Relaxed point defects in Bi4ITa3O16 (P1)

Each is one defect in a periodic cell, named by the atoms that it adds and removes. Nearby atoms may have rearranged, and its site needn't be the most stable one. Unless it was free, the lattice is the bulk crystal's, which may come from another functional.

Bi in place of one O atom (Bi17I4O63Ta12, charge +2, atomic moments summing to 0.8 μB), loosely relaxed in r2SCAN+rVV10:
96
Lattice="-11.3306 0.1184 0.1006 5.5769 -0.113 9.8844 -0.1218 11.8237 -0.063" pbc="T T T"
Bi -9.263 5.836 0.244
O -5.292 7.225 0.348
O -10.894 7.259 0.333
O -5.357 1.938 0.503
O -10.865 2.001 0.514
O -3.484 5.133 0.687
Bi -1.524 5.942 1.085
Ta -10.682 9.051 1.128
Ta -4.932 8.965 1.185
Bi -1.317 0.06 1.335
Bi -6.917 0.117 1.406
I -9.48 2.872 1.437
I -3.829 2.851 1.392
Bi -6.54 5.904 1.726
O 0.41 10.721 1.897
O -5.264 10.729 2.04
O -3.35 1.166 2.08
O -8.967 1.291 2.232
O -6.596 8.339 2.311
O -0.934 8.335 2.265
O -2.039 3.52 2.377
O -9.459 8.404 2.417
O -7.605 3.662 2.495
O -3.766 8.215 2.502
O 0.849 3.395 2.824
O -2.505 10.708 2.79
O -8.191 10.767 2.835
O -4.755 3.42 2.934
O -0.489 1.08 3.047
O -6.163 1.118 3.147
Ta -2.125 8.939 3.6
Ta -7.878 8.968 3.574
Bi 1.29 11.643 3.601
Bi 1.115 5.888 3.674
Bi -4.318 11.799 3.673
Ta -0.991 2.851 3.797
Ta -6.617 2.881 3.927
Bi -4.207 5.99 3.964
O -8.182 7.08 4.185
O -2.342 7.184 4.526
O -0.762 4.658 4.556
O -2.374 2.066 4.782
O -6.231 4.641 4.762
O 1.949 9.483 4.811
O -6.591 9.687 4.849
O -0.835 9.686 4.804
O -8.052 2.168 4.891
O -3.705 9.647 4.86
O -5.433 7.272 5.135
O 0.321 7.156 5.198
O 1.978 4.86 5.272
O 0.333 2.066 5.385
O -5.329 2.011 5.453
Bi -7.517 5.97 5.928
O -3.597 5.389 6.003
Ta -5.081 9.012 5.998
Ta 0.639 8.871 6.069
Bi -1.441 6.033 6.174
Bi -1.356 -0.013 6.338
I 1.774 2.776 6.347
Bi -7.06 0.098 6.398
I -3.837 2.836 6.358
O 0.341 10.643 6.935
O -5.345 10.741 6.932
O -3.398 1.17 7.046
O 2.215 1.084 7.055
O -1.018 8.264 7.202
O -3.889 8.117 7.31
O -6.634 8.35 7.276
O -2.029 3.477 7.438
O 1.843 8.153 7.359
O 3.701 3.709 7.475
Bi -4.9 6.126 7.582
O 3.092 10.601 7.729
O -2.607 10.654 7.704
O -4.795 3.442 7.856
O 0.792 3.364 7.872
O -0.576 1.018 8.068
O -6.218 1.138 8.071
Ta 3.454 8.797 8.474
Ta -2.171 8.905 8.618
Bi 1.239 11.642 8.607
Bi -4.405 11.719 8.603
Ta 4.682 2.802 8.764
Bi 1.283 5.845 8.835
Ta -1.005 2.797 8.86
O 3.265 6.961 9.26
O -2.351 7.249 9.478
O 3.29 2.007 9.746
O 4.737 9.525 9.714
O -0.839 9.665 9.748
O 5.184 4.387 9.808
O -0.638 4.51 9.769
O 1.939 9.441 9.82
O -3.786 9.592 9.754
O -2.483 2.074 9.85

Bi in place of one O atom (Bi17I4O63Ta12, charge +4, atomic moments summing to 0.8 μB), loosely relaxed in r2SCAN+rVV10:
96
Lattice="-11.3306 0.1184 0.1006 5.5769 -0.113 9.8844 -0.1218 11.8237 -0.063" pbc="T T T"
O -10.739 2.117 0.14
O -8.952 4.87 0.266
O -10.902 7.057 0.271
O -5.392 7.278 0.277
O -5.364 2.115 0.488
O -3.52 5.126 0.695
Ta -10.683 8.717 1.019
Bi -1.514 5.75 1.097
Bi -7.211 6.092 1.059
Ta -4.998 9.005 1.093
I -3.819 2.892 1.241
I -9.272 2.97 1.191
Bi -1.522 0.162 1.258
Bi -7.156 11.788 1.429
O -9.031 1.226 1.927
O -3.406 1.145 1.974
O -5.293 10.699 2.085
O -7.586 3.527 2.246
O -1.86 3.611 2.249
O -0.923 8.394 2.227
O -3.771 8.246 2.382
O -6.577 8.292 2.361
O -9.496 8.285 2.491
O -0.472 1.152 2.796
O -4.69 3.496 2.77
O -2.461 10.746 2.826
O -8.261 10.639 2.89
O -6.232 1.13 3.152
Bi 0.7 10.351 3.311
O 1.009 3.227 3.391
Ta -2.295 8.847 3.528
Ta -6.499 2.996 3.729
Bi -4.389 5.981 3.715
Ta -7.792 8.86 3.653
Bi -4.299 11.793 3.674
Ta -1.031 2.843 3.795
Bi 1.667 1.271 4.028
Bi 1.246 5.708 4.024
O -2.44 7.094 4.346
O -6.287 4.819 4.418
O -2.568 2.026 4.543
O -8.14 7.103 4.518
O -0.747 4.613 4.656
O -0.825 9.532 4.732
O 1.862 9.375 4.83
O -3.716 9.585 4.828
O -7.88 2.567 4.946
O -6.608 9.658 4.909
O -5.223 2.233 5.245
O -5.364 7.25 5.158
O -0.055 1.793 5.345
O 0.242 7.054 5.346
O -3.65 5.014 5.457
O 2.117 5.033 5.87
Bi -1.712 5.929 6.066
Bi -7.093 6.062 6.07
Ta -5.015 8.916 6.089
I -3.795 2.877 6.218
Ta 0.554 8.758 6.221
Bi -7.21 11.729 6.217
Bi -1.326 0.102 6.264
I 1.979 3.036 6.562
O -5.355 10.704 6.876
O 0.354 10.673 6.855
O -3.412 1.172 7.003
O 2.304 1.167 6.982
O -1.756 3.738 7.349
O -6.64 8.286 7.291
O -1.019 8.317 7.308
O 3.558 3.55 7.373
O 1.868 8.171 7.416
O -3.823 8.259 7.392
O -4.903 3.537 7.625
O 3.151 10.595 7.731
O -6.158 1.15 7.772
O -2.569 10.694 7.828
O -0.566 1.135 8.018
O 1.044 3.412 8.122
Ta 3.49 8.777 8.544
Bi -4.418 11.735 8.514
Bi 1.282 11.712 8.475
Bi -4.377 5.779 8.613
Ta -2.285 8.941 8.615
Ta 4.825 2.627 8.701
Ta -0.925 2.924 8.761
Bi 1.286 5.928 8.822
O 5.045 4.454 9.446
O 3.241 7.017 9.37
O -2.558 7.097 9.356
O 3.411 1.823 9.645
O -2.538 2.249 9.712
O -0.538 4.619 9.672
O 4.831 9.485 9.749
O 1.931 9.519 9.799
O -3.801 9.576 9.908
O -0.96 9.609 9.851

Bi in place of one O atom (Bi17I4O63Ta12, charge -2, atomic moments summing to 0.7 μB), loosely relaxed in r2SCAN+rVV10:
96
Lattice="-11.3306 0.1184 0.1006 5.5769 -0.113 9.8844 -0.1218 11.8237 -0.063" pbc="T T T"
O -11.07 7.379 0.239
O -5.294 7.241 0.275
O -5.31 2.029 0.413
O -10.967 2.193 0.443
O -3.433 5.132 0.612
Bi -9.135 5.772 0.685
Bi -1.484 5.959 1.068
Ta -10.715 9.017 1.143
Ta -4.948 8.943 1.189
Bi -7.014 11.856 1.214
Bi -1.29 0.011 1.386
I -3.799 2.868 1.367
O -9.025 0.496 1.453
I -9.577 2.932 1.531
Bi -6.443 5.779 1.71
O -3.369 1.143 2.003
O -5.191 10.645 2.114
O 0.236 10.576 2.082
O -2.044 3.513 2.329
O -6.519 8.248 2.404
O -0.938 8.249 2.362
O -9.423 8.418 2.39
O -7.396 3.717 2.457
O -3.716 8.192 2.467
O 0.621 3.721 2.797
O -7.951 10.649 2.837
O -2.465 10.728 2.864
O -0.373 1.195 2.956
O -4.672 3.374 2.97
O -6.12 1.106 3.055
Bi 1.564 11.732 3.283
Ta -7.827 8.873 3.625
Ta -2.164 8.888 3.649
Bi 1.094 5.941 3.738
Bi -4.3 11.791 3.672
Ta -1.013 2.882 3.799
Ta -6.555 2.825 3.882
Bi -4.244 5.907 4.059
O -8.208 7.046 4.271
O -8.093 2.074 4.611
O -2.381 7.2 4.628
O -2.422 1.984 4.7
O -0.952 4.642 4.661
O -6.171 4.606 4.8
O 1.906 9.475 4.784
O -3.789 9.634 4.834
O -0.931 9.631 4.927
O -6.658 9.644 4.971
O -5.468 7.251 5.175
O 0.277 2.123 5.338
O 1.962 4.809 5.315
O -5.332 1.999 5.448
O 0.289 7.146 5.378
O -3.634 5.388 6.11
Bi -7.382 5.908 6.052
Ta 0.633 8.902 6.075
Ta -5.078 8.963 6.087
I 1.785 2.806 6.23
I -3.807 2.851 6.322
Bi -1.512 5.997 6.287
Bi -7.145 11.861 6.311
Bi -1.345 -0.022 6.358
O 2.206 1.062 6.957
O -5.316 10.738 6.963
O 0.327 10.662 6.988
O -3.383 1.214 7.064
O -1.984 3.512 7.338
O 3.729 3.653 7.289
O -3.835 8.225 7.343
O -1.003 8.29 7.336
O 1.859 8.243 7.391
O -6.623 8.374 7.369
O 0.851 3.434 7.713
O 3.121 10.642 7.74
O -4.804 3.471 7.799
O -2.556 10.767 7.847
Bi -4.84 5.967 7.936
O -0.525 1.082 8.015
O -6.236 1.156 8.028
Ta 3.439 8.832 8.535
Bi 1.302 11.743 8.577
Ta 4.641 2.788 8.698
Ta -2.232 8.888 8.655
Bi -4.383 11.751 8.714
Ta -0.993 2.835 8.828
Bi 1.294 5.867 8.785
O 3.216 7.044 9.331
O 3.183 2.046 9.605
O -0.445 4.534 9.637
O 5.031 4.497 9.571
O -2.514 7.353 9.59
O -2.455 2.262 9.794
O 1.899 9.512 9.825
O 4.655 9.641 9.809
O -3.909 9.683 9.751
O -0.92 9.635 9.887

Bi in place of one Ta atom (Bi17I4O64Ta11, charge -2), loosely relaxed in r2SCAN+rVV10:
96
Lattice="-11.3306 0.1184 0.1006 5.5769 -0.113 9.8844 -0.1218 11.8237 -0.063" pbc="T T T"
O -11.096 1.828 0.256
O -11.02 7.298 0.272
O -5.432 7.275 0.306
O -9.241 5.151 0.432
O -3.54 5.201 0.846
O -5.513 2.156 0.869
Bi -1.485 5.859 1.073
Bi -7.401 6.198 1.106
Ta -4.946 8.927 1.166
Ta -10.651 8.995 1.152
Bi -1.378 11.829 1.162
I -3.716 2.9 1.407
I -9.357 3.137 1.38
Bi -6.816 0.084 1.475
O 0.471 10.727 1.827
O -5.087 10.764 1.922
O -3.306 1.175 2.042
O -1.9 3.476 2.243
O -8.807 1.493 2.259
O -8.016 4.071 2.271
O -3.65 8.241 2.347
O -9.349 8.275 2.343
O -0.814 8.292 2.356
O -6.506 8.463 2.448
O -8.224 10.726 2.771
O -2.375 10.679 2.774
O -0.421 1.099 2.881
O 0.854 3.522 2.88
O -4.467 3.534 2.968
O -6.16 0.679 3.417
Bi 1.457 0.002 3.553
Ta -2.11 8.917 3.595
Ta -7.888 8.994 3.633
Bi -6.61 2.899 3.722
Bi -4.191 11.786 3.68
Ta -0.87 2.792 3.83
Bi 1.215 5.796 3.779
Bi -4.369 5.971 3.86
O -8.2 7.198 4.437
O -2.398 7.152 4.444
O -0.706 4.643 4.591
O -6.241 4.921 4.565
O -2.4 2.073 4.651
O -3.79 9.581 4.729
O 1.861 9.561 4.752
O -0.912 9.643 4.905
O -8.383 2.201 4.988
O -6.685 9.685 4.965
O -5.448 7.291 5.178
O 0.242 1.911 5.256
O 0.312 7.119 5.251
O -5.2 2.114 5.434
O 2.217 4.823 5.359
O -3.606 5.162 5.669
Bi -7.287 6.054 6.005
Bi -1.596 5.955 6.091
Ta -5.016 8.935 6.058
Ta 0.639 8.852 6.059
Bi -7.209 11.745 6.185
I 1.989 2.759 6.326
I -3.788 2.882 6.348
Bi -1.198 0.104 6.377
O -5.286 10.756 6.829
O 2.209 1.003 6.98
O 0.399 10.65 6.981
O -3.286 1.223 7.12
O 3.639 3.321 7.148
O 1.955 8.183 7.26
O -3.741 8.27 7.26
O -0.918 8.302 7.302
O -1.711 3.656 7.417
O -6.546 8.347 7.374
O -2.521 10.703 7.737
O -6.142 1.087 7.785
O -4.802 3.468 7.822
O 3.186 10.599 7.753
O -0.517 1.077 8.174
O 0.989 3.381 8.432
Ta 3.453 8.727 8.527
Ta -2.197 8.949 8.548
Bi -4.424 11.762 8.53
Bi 1.395 11.652 8.625
Bi -4.523 5.98 8.653
Ta 4.72 2.542 8.76
Ta -0.845 2.906 8.888
Bi 1.161 5.717 8.928
O -2.576 7.091 9.209
O 3.217 6.966 9.339
O 4.892 4.426 9.438
O 3.198 1.781 9.477
O 1.854 9.448 9.692
O -3.837 9.531 9.715
O -0.691 4.709 9.805
O 4.675 9.516 9.805
O -2.465 2.365 9.892
O -0.991 9.601 9.868

Bi in place of one I atom (Bi17I3O64Ta12, charge -2), loosely relaxed in r2SCAN+rVV10:
96
Lattice="-11.3306 0.1184 0.1006 5.5769 -0.113 9.8844 -0.1218 11.8237 -0.063" pbc="T T T"
O -6.563 9.71 0.02
O -11.194 1.872 0.244
O -11.02 7.29 0.299
O -5.341 7.28 0.263
O -5.268 2.219 0.477
O -3.52 5.1 0.6
O -9.117 5.165 0.582
Bi -1.529 5.866 1.053
Bi -7.203 6.03 1.12
Ta -10.659 8.984 1.205
Ta -4.964 8.973 1.164
Bi -1.22 0.063 1.296
Bi -7 0.087 1.409
I -3.749 2.89 1.358
Bi -9.564 3.053 1.422
O -3.324 1.171 2.023
O -5.224 10.725 2.044
O 0.408 10.666 1.955
O -8.884 1.074 2.078
O -0.892 8.291 2.33
O -1.724 3.649 2.374
O -7.506 3.71 2.357
O -9.372 8.303 2.414
O -6.525 8.319 2.41
O -3.703 8.266 2.396
O -2.436 10.738 2.844
O -0.353 1.182 2.929
O -4.655 3.5 2.873
O -8.082 10.688 2.873
O -6.065 1.162 3.033
O 1.005 3.471 3.419
Bi 1.425 11.752 3.52
Ta -2.138 8.938 3.607
Bi -4.258 11.802 3.636
Ta -7.831 8.874 3.664
Ta -6.591 2.921 3.775
Ta -0.854 2.873 3.879
Bi -4.354 6.002 3.867
Bi 1.178 5.751 3.957
O -2.451 7.155 4.438
O -8.093 7.084 4.46
O -7.968 2.146 4.742
O -2.409 2.056 4.675
O -6.251 4.673 4.654
O -0.732 4.68 4.784
O 1.931 9.462 4.794
O -3.759 9.584 4.823
O -6.611 9.637 4.942
O -0.896 9.64 4.875
O -5.417 7.239 5.217
O -5.261 2.072 5.317
O 0.212 7.16 5.306
O 0.142 1.903 5.514
O -3.62 5.161 5.638
O 2.066 5.094 5.746
Bi -7.224 5.95 6.111
Ta -5.02 8.92 6.098
Ta 0.634 8.879 6.073
Bi -1.675 6.006 6.16
Bi -7.191 11.777 6.164
Bi -1.243 0.094 6.301
I 1.846 2.81 6.283
I -3.84 2.854 6.272
O 2.268 1.064 6.894
O -5.32 10.721 6.893
O 0.403 10.7 6.912
O -3.368 1.189 7.022
O 3.579 3.415 7.179
O -1.914 3.639 7.34
O -0.951 8.38 7.334
O -3.778 8.244 7.361
O 1.875 8.195 7.356
O -6.606 8.33 7.355
O 3.162 10.625 7.704
O -6.197 1.118 7.767
O -4.855 3.432 7.772
O 0.946 3.364 7.822
O -2.543 10.733 7.814
O -0.507 1.064 8.089
Ta 3.458 8.809 8.527
Bi -4.42 11.784 8.541
Ta -2.221 8.958 8.6
Bi 1.358 11.75 8.556
Ta 4.655 2.609 8.674
Ta -1.003 2.865 8.773
Bi 1.236 5.904 8.758
Bi -4.398 5.96 8.785
O 3.195 7.013 9.313
O 3.106 1.886 9.444
O -2.499 7.12 9.351
O 4.974 4.432 9.475
O -0.621 4.653 9.556
O -2.449 2.194 9.698
O 1.878 9.52 9.762
O 4.701 9.548 9.788
O -3.841 9.583 9.804

Bi in place of one I atom (Bi17I3O64Ta12, charge -1, atomic moments summing to 0.9 μB), loosely relaxed in r2SCAN+rVV10:
96
Lattice="-11.3306 0.1184 0.1006 5.5769 -0.113 9.8844 -0.1218 11.8237 -0.063" pbc="T T T"
O -6.578 9.693 0.035
O -11.11 2.06 0.302
O -11.015 7.287 0.322
O -5.36 7.263 0.286
O -5.293 2.203 0.468
O -9.155 5.097 0.592
O -3.527 5.105 0.607
Bi -1.542 5.886 1.066
Bi -7.194 6.041 1.122
Ta -10.65 8.987 1.217
Ta -4.967 8.97 1.172
Bi -1.222 0.031 1.324
Bi -7.095 11.886 1.348
I -3.767 2.888 1.352
Bi -9.47 3.039 1.397
O -3.332 1.157 1.998
O 0.414 10.659 1.979
O -8.897 1.067 2.052
O -5.23 10.718 2.054
O -7.5 3.696 2.329
O -1.804 3.636 2.364
O -9.364 8.309 2.428
O -6.525 8.313 2.428
O -3.701 8.269 2.4
O -0.883 8.285 2.352
O -2.43 10.732 2.823
O -0.357 1.159 2.946
O -4.668 3.485 2.876
O -8.079 10.704 2.882
O -6.064 1.156 3.043
O 0.967 3.515 3.201
Bi 1.431 11.76 3.539
Ta -2.139 8.92 3.618
Bi -4.251 11.812 3.633
Ta -7.823 8.893 3.679
Ta -6.595 2.911 3.783
Ta -0.889 2.861 3.836
Bi 1.197 5.812 3.914
Bi -4.37 5.998 3.858
O -2.452 7.137 4.43
O -8.096 7.109 4.473
O -2.411 2.035 4.631
O -6.267 4.675 4.638
O -8.009 2.152 4.696
O -0.681 4.649 4.743
O 1.922 9.474 4.8
O -3.756 9.587 4.832
O -0.913 9.637 4.897
O -6.606 9.65 4.968
O -5.406 7.229 5.241
O -5.301 2.08 5.345
O 0.216 7.16 5.295
O 0.178 1.93 5.463
O -3.599 5.112 5.593
O 2.076 5.069 5.675
Bi -7.237 5.943 6.109
Bi -1.658 5.962 6.128
Ta -5.015 8.918 6.108
Ta 0.636 8.876 6.081
Bi -7.149 11.792 6.22
Bi -1.255 0.064 6.302
I 1.831 2.806 6.273
I -3.846 2.853 6.273
O 2.27 1.074 6.904
O -5.303 10.717 6.938
O 0.393 10.691 6.929
O -3.379 1.176 7.015
O 3.602 3.43 7.169
O -1.908 3.628 7.322
O -3.776 8.235 7.375
O 1.882 8.197 7.357
O -6.598 8.331 7.378
O -0.945 8.346 7.354
O 3.163 10.63 7.72
O 0.94 3.374 7.817
O -4.842 3.464 7.753
O -2.526 10.718 7.814
O -6.175 1.119 7.869
O -0.509 1.075 8.062
Ta 3.463 8.813 8.537
Ta -2.225 8.929 8.604
Bi 1.358 11.741 8.559
Bi -4.38 11.779 8.574
Ta 4.652 2.669 8.669
Ta -0.99 2.865 8.757
Bi 1.239 5.912 8.77
Bi -4.444 5.954 8.781
O 3.178 7.032 9.342
O 4.955 4.508 9.436
O -2.529 7.09 9.382
O 3.146 1.92 9.463
O -0.634 4.65 9.552
O -2.466 2.192 9.678
O 1.858 9.525 9.762
O 4.689 9.542 9.821
O -3.842 9.582 9.808

I in place of one O atom (Bi16I5O63Ta12, charge +1), loosely relaxed in r2SCAN+rVV10:
96
Lattice="-11.3306 0.1184 0.1006 5.5769 -0.113 9.8844 -0.1218 11.8237 -0.063" pbc="T T T"
O -5.34 7.24 0.32
O -3.437 5.056 0.418
O -5.314 2.063 0.476
O -9.097 5.043 0.533
O -10.998 2.151 0.588
Ta -11.041 9.198 0.708
Bi -1.564 5.976 0.924
Bi -7.173 5.928 1.115
Ta -5.01 8.931 1.117
Bi -1.368 0.209 1.329
I -3.861 2.895 1.374
Bi -7.111 11.849 1.412
I -9.462 2.906 1.485
O 0.388 10.697 1.772
O -1.1 8.451 1.978
O -5.256 10.764 1.987
O -3.365 1.236 2.118
O -9.013 1.199 2.189
O -7.599 3.635 2.438
I -9.551 7.593 2.38
O -3.777 8.283 2.434
O -1.9 3.692 2.473
O -6.499 8.383 2.49
O -2.532 10.759 2.766
O 0.943 3.389 2.897
O -4.79 3.482 2.907
O -8.168 10.606 2.88
O -6.189 1.133 3.143
O -0.494 1.087 3.062
Ta -2.177 8.948 3.459
Bi 1.275 11.558 3.525
Bi -4.362 11.769 3.652
Ta -0.927 2.869 3.83
Bi -4.353 6.045 3.831
Ta -6.626 2.938 3.902
Ta -7.57 8.975 3.918
O -2.339 7.131 4.291
Bi 1.605 5.538 4.511
O -0.748 9.633 4.605
O -6.317 4.724 4.679
O -2.347 2.105 4.79
O -7.915 7.226 4.801
O 2.035 9.459 4.834
O -8.087 2.243 4.85
O -0.488 4.509 4.876
O -3.571 9.651 4.903
O -6.334 9.999 4.883
O -5.324 7.442 5.122
O 0.306 7.091 5.202
O 0.376 1.879 5.386
O -5.361 2.06 5.442
O -3.616 5.237 5.624
Ta 0.565 8.875 5.926
Bi -1.633 6.009 6.049
Ta -4.885 9.038 6.14
Bi -1.35 0.027 6.244
I 1.811 2.755 6.31
I -3.835 2.877 6.318
Bi -6.922 0.15 6.397
Bi -6.889 6.088 6.359
O 2.359 5.438 6.505
O 0.325 10.66 6.821
O 2.286 1.094 6.971
O -3.383 1.173 6.977
O -5.245 10.759 7.043
O -1.03 8.343 7.159
O -6.685 8.428 7.178
O 3.703 3.272 7.255
O 1.732 8.204 7.306
O -2.035 3.555 7.36
O -3.776 8.182 7.376
O 3.007 10.623 7.541
O -2.515 10.687 7.746
O 0.878 3.288 7.862
O -4.779 3.384 7.869
O -0.541 1.028 7.958
O -6.15 1.063 8.179
Ta 3.261 8.81 8.294
Bi 1.241 11.644 8.493
Bi 1.201 5.846 8.642
Ta -2.204 8.884 8.553
Bi -4.128 0.029 8.712
Ta 4.68 2.74 8.747
Bi -4.328 5.867 8.747
Ta -1.032 2.775 8.76
O 3.138 7.042 9.158
O -2.411 7.066 9.316
O 5.051 4.553 9.435
O 4.566 9.82 9.481
O -0.64 4.503 9.581
O -2.442 1.972 9.686
O 3.254 2.014 9.735
O 1.847 9.499 9.719
O -3.843 9.575 9.707
O -5.585 7.327 9.79
O -0.978 9.582 9.846

I in place of one O atom (Bi16I5O63Ta12, charge +3), loosely relaxed in r2SCAN+rVV10:
96
Lattice="-11.3306 0.1184 0.1006 5.5769 -0.113 9.8844 -0.1218 11.8237 -0.063" pbc="T T T"
O -6.62 9.632 0.028
O -5.332 7.219 0.283
O -5.316 1.97 0.383
O 0.208 1.948 0.468
O -9.087 5.018 0.59
O -3.414 5.098 0.587
Ta 0.262 9.1 0.592
Bi -1.51 6.037 0.984
Bi -7.129 5.927 1.083
Ta -5.006 8.933 1.105
Bi -1.336 0.211 1.399
I -3.77 2.885 1.374
Bi -7.124 11.845 1.386
I -9.303 2.952 1.523
O 0.393 10.7 1.796
O -1.082 8.448 2.002
O -5.271 10.749 1.986
O -3.408 1.219 2.137
O -8.996 1.22 2.255
I -9.459 7.708 2.285
O -2.02 3.482 2.403
O -7.729 3.586 2.432
O -3.759 8.293 2.405
O -6.452 8.336 2.532
O 0.876 3.49 2.74
O -2.535 10.783 2.849
O -4.827 3.476 2.945
O -8.144 10.591 2.891
O -6.296 1.146 3.138
O -0.455 1.089 3.17
Ta -2.187 8.944 3.471
Bi 1.318 11.508 3.546
Bi -4.406 11.721 3.664
Ta -0.905 2.881 3.828
Bi -4.345 5.986 3.856
Ta -7.556 8.964 3.915
Ta -6.471 2.926 3.979
Bi 1.374 5.492 4.15
O -2.389 7.186 4.372
O -0.709 4.736 4.521
O -6.278 4.826 4.572
O -0.743 9.594 4.618
O -8.044 7.211 4.79
O 2.043 9.466 4.834
O -2.207 2.191 4.947
O -3.604 9.645 4.918
O -6.311 9.963 4.89
O -8.202 2.687 4.962
O 0.327 7.07 5.214
O -5.362 7.359 5.196
O -5.559 2.102 5.428
O 0.609 2.519 5.359
O -3.591 5.168 5.672
Ta 0.592 8.843 5.921
O 2.138 4.787 6.083
Bi -1.607 6.072 6.051
Bi -6.94 6.13 6.208
Ta -4.897 9.023 6.178
Bi -1.549 11.714 6.172
Bi -6.912 0.135 6.368
I 2.081 2.896 6.41
I -3.668 2.94 6.466
O 2.296 1.092 6.839
O 0.309 10.632 6.805
O -3.398 1.148 6.99
O -5.25 10.739 7.058
O -1.018 8.342 7.18
O -6.681 8.41 7.198
O 3.681 3.286 7.332
O 1.771 8.115 7.287
O -2.102 3.544 7.392
O -3.767 8.153 7.384
O 3.001 10.604 7.505
O -0.491 1.104 7.744
O -2.506 10.685 7.79
O 1.038 3.312 7.898
O -4.732 3.374 7.975
O -6.196 1.066 8.134
Ta 3.247 8.808 8.298
Bi 1.272 11.677 8.412
Ta -2.214 8.845 8.569
Bi -4.17 0.03 8.725
Ta -0.9 2.67 8.819
Bi -4.358 5.831 8.778
Bi 1.25 5.805 8.757
Ta 4.775 2.672 8.918
O -2.416 7.018 9.311
O 3.154 7.078 9.256
O -0.602 4.5 9.505
O 5.034 4.541 9.473
O 4.519 9.855 9.498
O -2.359 1.913 9.659
O 1.792 9.51 9.676
O -3.882 9.584 9.667
O 3.169 2.066 9.764
O -5.587 7.324 9.82

I in place of one O atom (Bi16I5O63Ta12, charge +5), loosely relaxed in r2SCAN+rVV10:
96
Lattice="-11.3306 0.1184 0.1006 5.5769 -0.113 9.8844 -0.1218 11.8237 -0.063" pbc="T T T"
O -6.657 9.661 0.115
O -5.367 7.231 0.292
O -5.364 2.06 0.404
O -10.911 2.164 0.499
O -9.137 4.994 0.516
O -3.478 5.09 0.613
Ta 0.259 9.118 0.617
Bi -1.511 5.999 0.975
Bi -7.182 5.882 1.068
Ta -5.033 8.925 1.13
I -3.828 2.903 1.334
Bi -1.402 0.158 1.449
I -9.414 2.911 1.444
Bi -7.105 11.839 1.476
O 0.35 10.695 1.855
O -3.447 1.236 2.15
O -1.093 8.414 2.054
O -5.285 10.736 2.067
O -9.049 1.237 2.26
I -9.457 7.715 2.254
O -2.014 3.554 2.411
O -3.798 8.197 2.44
O -7.626 3.693 2.508
O -6.45 8.308 2.601
O 0.783 3.502 2.684
O -4.862 3.591 2.735
O -2.559 10.722 2.832
O -8.152 10.618 2.943
O -0.572 1.103 3.228
O -6.249 1.178 3.265
Ta -2.224 8.893 3.49
Bi 1.305 11.512 3.58
Bi -4.392 11.749 3.708
Ta -0.912 2.935 3.77
Bi -4.395 6.041 3.778
Ta -6.533 3.037 3.877
Ta -7.601 8.937 3.935
Bi 1.372 5.512 4.145
O -2.466 7.076 4.404
O -0.661 4.691 4.622
O -6.257 4.841 4.605
O -0.843 9.524 4.714
O -8.055 7.199 4.821
O 1.962 9.444 4.807
O -3.662 9.6 4.902
O -2.365 2.372 4.953
O -6.388 9.889 4.988
O -8.016 2.566 5.064
O -5.011 2.388 5.262
O 0.702 2.421 5.267
O 0.294 7.016 5.295
O -5.292 7.251 5.315
O -3.549 4.747 5.552
O 2.172 4.725 6.008
Ta 0.569 8.835 5.968
Bi -1.581 6.058 6.074
Ta -4.904 8.999 6.208
Bi -1.516 11.707 6.183
I -3.597 2.988 6.304
Bi -6.96 6.097 6.252
Bi -6.916 0.049 6.404
I 2.086 2.865 6.395
O 0.322 10.627 6.825
O 2.338 1.088 6.887
O -3.352 1.217 6.916
O -5.235 10.726 7.08
O 3.674 3.347 7.325
O -2.063 3.562 7.284
O 1.786 8.133 7.304
O -0.993 8.302 7.264
O -6.669 8.378 7.263
O -3.745 8.185 7.422
O 3.022 10.599 7.526
O -4.703 3.51 7.703
O -0.477 1.096 7.772
O -2.474 10.69 7.78
O 1.029 3.311 7.855
O -6.065 1.143 8.039
Ta 3.259 8.774 8.346
Bi 1.281 11.674 8.437
Ta -2.215 8.848 8.611
Bi -4.101 0.072 8.679
Bi -4.381 5.889 8.745
Ta -0.939 2.693 8.77
Ta 4.774 2.7 8.8
Bi 1.217 5.822 8.769
O -2.447 7.037 9.333
O 3.123 7.057 9.283
O -0.642 4.524 9.435
O 5.052 4.544 9.423
O -2.425 1.977 9.597
O 4.469 9.862 9.566
O 3.335 1.968 9.688
O 1.769 9.506 9.714
O -3.907 9.623 9.683
O -5.62 7.347 9.836
